Relaxed structures: TiN(001) on Sc2Si2O7(110) (thortveitite structure)

The metal film is strained to fit the substrate, and the learned potential PET-MAD placed it. DFT then relaxed the substrate's upper half and the film's two nearest planes, with the rest of the film rigid.

The substrate's slab alone (42 O, 12 Sc and 12 Si atoms), relaxed in r2SCAN+rVV10:
66
Lattice="3.9585 5.2934 0 -10.0714 5.2934 0 0 0 28.5732" pbc="T T F"
O 0.089 0.569 5.5
O -5.306 5.862 5.5
O -0.629 5.862 5.5
O -2.895 2.841 5.71
O 1.782 2.841 5.71
O -3.613 8.134 5.71
Sc -6.718 4.608 6.15
Sc -2.041 4.608 6.15
Sc 2.635 4.608 6.15
Si 1.006 1.584 6.372
Si -4.389 6.877 6.372
Si 0.288 6.877 6.372
O -7.979 5.864 7.137
O -3.303 5.864 7.137
O 1.374 5.864 7.137
O 0.073 2.179 7.575
O -5.322 7.473 7.575
O -0.645 7.473 7.575
O -6.113 4.307 8.031
O -1.436 4.307 8.031
O -6.831 9.6 8.031
Si -5.221 3.122 8.72
Si -0.545 3.122 8.72
Si -5.94 8.415 8.72
Sc -7.545 5.521 9.165
Sc -2.869 5.521 9.165
Sc 1.808 5.521 9.165
O -1.494 2.132 9.595
O -4.024 3.803 9.593
O 0.653 3.803 9.593
O -6.888 7.425 9.595
O -2.212 7.425 9.595
O -4.742 9.096 9.593
O -8.947 6.284 10.573
O -4.271 6.284 10.573
O 0.406 6.284 10.573
O -6.455 4.669 10.755
O -1.778 4.669 10.755
O 2.898 4.669 10.755
Sc -2.883 2.896 11.09
Sc 1.794 2.895 11.09
Sc -3.601 8.189 11.09
Si -9.866 5.334 11.531
Si -5.19 5.334 11.531
Si -0.513 5.334 11.531
O -4.297 4.152 12.224
O 0.379 4.152 12.224
O -5.016 9.446 12.224
O -0.332 1.048 12.667
O -5.727 6.341 12.667
O -1.05 6.341 12.667
O -2.413 2.578 13.106
O -7.808 7.872 13.106
O -3.131 7.872 13.106
Si -1.3 1.593 13.869
Si -6.694 6.886 13.869
Si -2.018 6.886 13.869
Sc -3.66 3.853 14.092
Sc 1.017 3.853 14.092
Sc -4.378 9.147 14.092
O -7.447 5.607 14.514
O -2.77 5.607 14.514
O 1.906 5.607 14.514
O -0.408 2.618 14.755
O -5.803 7.911 14.755
O -1.126 7.911 14.755

The strained film alone (32 N and 32 Ti atoms), relaxed in r2SCAN+rVV10:
64
Lattice="3.9585 5.2934 0 -10.0714 5.2934 0 0 0 28.5732" pbc="T T F"
N -2.284 1.687 16.93
N 0.459 3.01 16.93
N -3.812 4.333 16.93
N 3.203 4.333 16.93
N -8.084 5.657 16.93
N -1.069 5.657 16.93
N -5.34 6.98 16.93
N -2.597 8.303 16.93
Ti -0.148 1.025 17.079
Ti -4.419 2.348 17.079
Ti -1.676 3.671 17.079
Ti -5.948 4.995 17.079
Ti 1.067 4.995 17.079
Ti -3.204 6.318 17.079
Ti -7.476 7.641 17.079
Ti -4.733 8.965 17.079
N -0.148 1.025 19.052
Ti -2.284 1.686 19.073
N -4.419 2.348 19.052
Ti 0.46 3.01 19.073
N -1.676 3.671 19.052
Ti -3.812 4.333 19.073
Ti 3.203 4.333 19.073
N -5.948 4.995 19.052
N 1.067 4.995 19.052
Ti -8.083 5.656 19.073
Ti -1.068 5.656 19.073
N -3.204 6.318 19.052
Ti -5.34 6.98 19.073
N -7.476 7.641 19.052
Ti -2.597 8.303 19.073
N -4.732 8.965 19.052
Ti -0.149 1.025 21.167
N -2.285 1.686 21.167
Ti -4.421 2.348 21.167
N 0.459 3.01 21.167
Ti -1.677 3.671 21.167
N -3.813 4.333 21.167
N 3.202 4.333 21.167
Ti -5.949 4.995 21.167
Ti 1.066 4.995 21.167
N -8.085 5.656 21.167
N -1.07 5.656 21.167
Ti -3.205 6.318 21.167
N -5.341 6.98 21.167
Ti -7.477 7.641 21.167
N -2.598 8.303 21.167
Ti -4.734 8.965 21.167
N -0.149 1.025 23.28
Ti -2.285 1.686 23.28
N -4.421 2.348 23.28
Ti 0.459 3.01 23.28
N -1.677 3.671 23.28
Ti -3.813 4.333 23.28
Ti 3.202 4.333 23.28
N -5.949 4.995 23.28
N 1.066 4.995 23.28
Ti -8.085 5.656 23.28
Ti -1.07 5.656 23.28
N -3.205 6.318 23.28
Ti -5.341 6.98 23.28
N -7.477 7.641 23.28
Ti -2.598 8.303 23.28
N -4.734 8.965 23.28
